Relaxed structures from a DFT study of interstitial F in amorphous In-Ga-Zn oxide (In:Ga:Zn = 1:1:2)

They can include metastable forms and reference structures, such as a clean host or a free molecule. Learned potentials proposed many of the starting structures, and made any amorphous part.

A periodic cell (FGa18In18O90Zn36, charge -1), relaxed in r2SCAN:
163
Lattice="12.9094 0 0 0 12.9094 0 0 0 12.9094" pbc="T T T"
Ga 9.501 0.15 0.028
O 6.015 6.073 0.133
O 7.433 8.917 0.141
Ga 7.573 2.76 0.17
O 4.294 3.598 0.319
Ga 9.217 8.405 0.284
O 2.771 10.411 0.335
O 6.448 1.351 0.386
O 0.367 4.832 0.547
O 2.634 7.202 0.529
Zn 3.887 11.915 0.498
In 11.102 5.572 0.558
Ga 3.567 8.807 0.642
O 9.259 6.635 0.714
O 0.785 0.199 0.808
O 5.808 11.675 0.82
Ga 12.034 8.892 0.988
Zn 7.587 5.888 1.167
O 3.578 0.799 1.251
Zn 12.343 11.853 1.279
Zn 6.339 9.891 1.409
O 10.905 3.736 1.631
In 0.921 6.698 1.581
O 10.297 9.192 1.563
O 9.082 12.275 1.611
O 7.633 3.89 1.682
Zn 5.263 1.47 1.977
In 3.178 4.072 2.016
O 4.77 8.893 2.006
Ga 1.906 0.872 2.054
O 0.524 8.68 2.133
Zn 7.218 12.366 2.083
O 1.596 2.672 2.278
In 12.843 3.937 2.504
O 11.945 6.223 2.506
Zn 9.383 3.978 2.68
Zn 6.107 4.436 2.97
O 1.724 5.314 2.97
O 4.46 5.512 2.99
O 6.989 6.417 2.983
O 7.405 10.504 2.952
In 9.534 10.565 2.983
O 11.864 11.07 3.02
O 4.576 2.893 3.106
O 6.569 0.817 3.251
In 5.129 7.426 3.4
O 2.018 12.886 3.638
Zn 8.484 7.217 3.774
Zn 0.098 9.506 3.795
O 12.065 1.22 3.858
O 9.443 5.515 4.094
O 9.118 2.677 4.224
O 9.416 8.746 4.322
Ga 11.553 12.394 4.298
Ga 7.512 1.78 4.444
Zn 2.959 5.62 4.447
O 12.244 4.235 4.523
In 11.551 6.274 4.538
O 9.782 12.034 4.494
Zn 6.464 10.281 4.621
Zn 2.985 11.543 4.646
O 6.564 3.464 4.749
Zn 0.944 0.995 4.797
O 1.613 10.14 4.794
O 4.923 11.46 4.925
In 11.101 2.643 5.013
Ga 4.647 2.959 4.968
O 3.49 7.346 5.033
O 6.059 8.427 4.957
Zn 8.251 4.387 5.151
O 12.806 7.99 5.171
O 3.368 4.122 5.511
Zn 1.876 8.313 5.607
Ga 5.552 0.029 5.817
O 7.332 0.637 5.88
O 12.489 12.331 5.885
O 4.537 1.506 5.999
Ga 8.974 9.034 6.095
Zn 8.797 12.264 6.102
O 7.811 10.506 6.162
O 1.213 2.015 6.286
Zn 0.862 10.957 6.419
O 11.021 6.389 6.574
In 4.874 8.046 6.61
O 2.596 11.972 6.704
Zn 2.079 3.611 6.798
O 8.206 7.517 6.847
O 10.732 2.118 6.925
O 8.864 4.383 6.936
O 3.102 9.236 7.008
O 10.479 9.349 7.106
Ga 9.366 6.14 7.255
Zn 11.533 0.366 7.371
In 12.099 8.036 7.401
Zn 1.88 0.708 7.51
Ga 3.916 10.932 7.552
O 5.394 12.237 7.587
O 1.104 7.22 7.734
O 9.767 12.552 7.741
O 5.758 6.577 7.859
Zn 6.885 10.866 7.892
Ga 9.737 3.184 8.031
O 5.418 9.638 7.967
O 0.358 10.038 8.049
O 3.155 4.976 8.268
Zn 10.159 10.643 8.438
O 0.138 0.541 8.562
Zn 5.13 1.004 8.597
O 1.166 3.583 8.586
Zn 7.398 7.283 8.732
Zn 1.247 5.586 8.778
In 1.95 8.872 8.796
O 3.122 0.942 9.03
O 5.164 2.901 9.034
Ga 4.453 6.004 8.959
O 9.022 6.148 9.078
O 8.307 10.886 9.142
O 11.03 3.919 9.156
Zn 12.812 2.354 9.282
Zn 0.04 11.636 9.338
O 8.727 2.457 9.398
O 3.648 7.676 9.435
O 3.309 10.817 9.398
In 8.701 0.145 9.548
In 3.17 3.215 9.528
O 11.752 7.035 9.454
O 6.677 0.729 9.919
Zn 6.854 2.762 9.919
Ga 10.617 5.672 9.875
O 11.265 11.055 9.872
In 4.918 9.366 10.057
F 10.597 0.889 10.206
O 6.839 8.246 10.279
Ga 2.908 12.478 10.272
O 4.364 5.381 10.748
O 1.219 5.76 10.772
O 1.423 8.679 10.862
O 6.017 10.841 10.941
O 1.204 12.101 10.924
Zn 12.817 7.392 11.004
In 7.931 10.053 11.04
In 10.399 2.866 11.072
O 12.492 2.451 11.251
O 2.333 2.791 11.344
In 2.871 6.948 11.356
O 4.055 0.1 11.62
O 6.862 3.697 11.64
O 10.502 4.92 11.558
O 8.442 12.248 11.612
O 9.754 9.292 11.676
Zn 11.025 10.799 11.687
Zn 0.87 3.994 11.794
In 6.241 12.715 11.808
O 4.439 8.412 11.929
Zn 0.024 0.682 11.988
Zn 1.333 10.352 11.953
Ga 5.346 4.647 12.139
Zn 6.272 7.637 12.055
Zn 3.545 1.874 12.473
O 9.195 1.994 12.583
O 11.248 12.613 12.645
O 12.149 7.376 12.829
O 12.527 10.318 12.873

A periodic cell (FGa18In18O90Zn36, charge -1), relaxed in HSE06:
163
Lattice="12.9094 0 0 0 12.9094 0 0 0 12.9094" pbc="T T T"
Ga 9.495 0.151 0.024
O 6.041 6.076 0.12
O 7.432 8.918 0.141
Ga 7.571 2.762 0.158
O 4.284 3.625 0.318
Ga 9.21 8.411 0.283
O 2.777 10.414 0.345
O 6.435 1.363 0.357
O 0.361 4.843 0.543
O 2.616 7.223 0.514
Zn 3.891 11.926 0.496
In 11.104 5.575 0.563
Ga 3.567 8.81 0.643
O 9.271 6.644 0.715
O 0.767 0.215 0.829
O 5.812 11.682 0.816
Ga 12.024 8.887 0.989
O 3.568 0.812 1.245
Zn 7.598 5.893 1.167
Zn 12.338 11.849 1.28
Zn 6.336 9.895 1.408
O 10.919 3.75 1.638
In 0.921 6.697 1.571
O 10.289 9.197 1.561
O 9.085 12.272 1.605
O 7.64 3.892 1.669
Zn 5.262 1.48 1.965
In 3.188 4.074 2.022
O 4.774 8.874 2
Ga 1.904 0.889 2.055
O 0.507 8.663 2.132
Zn 7.223 12.364 2.084
O 1.595 2.689 2.268
In 12.852 3.957 2.497
O 11.961 6.21 2.518
Zn 9.386 3.964 2.677
Zn 6.115 4.448 2.971
O 1.739 5.321 2.95
O 4.466 5.525 2.987
O 6.994 6.422 2.986
O 7.404 10.508 2.951
In 9.524 10.561 2.979
O 11.859 11.062 3.025
O 4.582 2.908 3.104
O 6.593 0.849 3.214
In 5.139 7.426 3.402
O 2.026 12.902 3.634
Zn 8.505 7.199 3.78
Zn 0.101 9.494 3.792
O 12.042 1.203 3.875
O 9.457 5.505 4.101
O 9.118 2.677 4.23
O 9.399 8.756 4.323
Ga 11.542 12.375 4.302
Ga 7.505 1.786 4.436
Zn 2.973 5.624 4.437
O 12.245 4.218 4.515
In 11.571 6.252 4.545
O 9.779 12.009 4.494
Zn 6.467 10.279 4.625
Zn 2.986 11.547 4.638
O 6.568 3.47 4.746
Zn 0.919 0.975 4.797
O 1.612 10.139 4.79
O 4.931 11.477 4.905
In 11.096 2.639 5.003
Ga 4.653 2.97 4.964
O 3.494 7.347 5.036
O 6.035 8.432 4.96
Zn 8.263 4.379 5.165
O 12.81 7.972 5.177
O 3.374 4.13 5.51
Zn 1.883 8.32 5.599
Ga 5.545 0.029 5.821
O 7.326 0.627 5.853
O 12.482 12.32 5.882
O 4.556 1.516 5.985
Ga 8.983 9.028 6.099
Zn 8.79 12.259 6.099
O 7.816 10.496 6.173
O 1.241 1.991 6.278
Zn 0.866 10.954 6.419
O 11.021 6.389 6.568
In 4.864 8.052 6.609
O 2.604 11.96 6.703
Zn 2.074 3.599 6.778
O 8.218 7.51 6.845
O 10.74 2.132 6.915
O 8.872 4.386 6.947
O 3.1 9.229 7.018
O 10.479 9.331 7.124
Ga 9.374 6.14 7.263
Zn 11.527 0.371 7.365
In 12.096 8.021 7.404
Zn 1.881 0.691 7.516
Ga 3.911 10.927 7.565
O 5.388 12.233 7.582
O 9.756 12.557 7.744
O 1.087 7.216 7.758
O 5.736 6.594 7.861
Zn 6.879 10.856 7.892
Ga 9.736 3.177 8.033
O 5.406 9.638 7.971
O 0.372 10.029 8.046
O 3.16 4.973 8.291
Zn 10.151 10.646 8.444
O 0.133 0.528 8.559
Zn 5.129 0.993 8.614
O 1.177 3.571 8.576
Zn 7.39 7.273 8.729
Zn 1.256 5.575 8.791
In 1.944 8.86 8.794
O 3.121 0.931 9.038
O 5.155 2.894 9.039
Ga 4.442 6.019 8.97
O 9.018 6.147 9.079
O 8.299 10.899 9.149
O 11.007 3.915 9.174
Zn 12.836 2.337 9.291
Zn 0.048 11.623 9.344
O 8.719 2.44 9.379
O 3.641 7.689 9.442
O 3.318 10.819 9.406
In 8.692 0.149 9.548
In 3.171 3.204 9.514
O 11.735 7.022 9.464
O 6.676 0.723 9.924
Zn 6.853 2.762 9.915
Ga 10.6 5.667 9.89
O 11.276 11.037 9.869
In 4.919 9.37 10.058
F 10.582 0.894 10.215
O 6.835 8.257 10.27
Ga 2.912 12.473 10.28
O 4.382 5.426 10.761
O 1.232 5.77 10.778
O 1.42 8.68 10.854
O 6.018 10.837 10.948
O 1.213 12.094 10.928
Zn 12.817 7.388 11.003
In 7.924 10.055 11.034
In 10.41 2.866 11.078
O 12.495 2.449 11.251
O 2.352 2.808 11.33
In 2.87 6.965 11.354
O 4.061 0.101 11.619
O 6.852 3.698 11.637
O 10.497 4.911 11.57
O 8.437 12.257 11.609
O 9.735 9.304 11.68
Zn 11.024 10.797 11.683
Zn 0.884 4.001 11.796
In 6.243 12.71 11.806
O 4.432 8.425 11.926
Zn 0.009 0.679 12.006
Zn 1.334 10.346 11.965
Ga 5.349 4.661 12.139
Zn 6.263 7.651 12.052
Zn 3.559 1.887 12.466
O 9.196 1.998 12.578
O 11.238 12.607 12.647
O 12.139 7.374 12.833
O 12.522 10.311 12.88
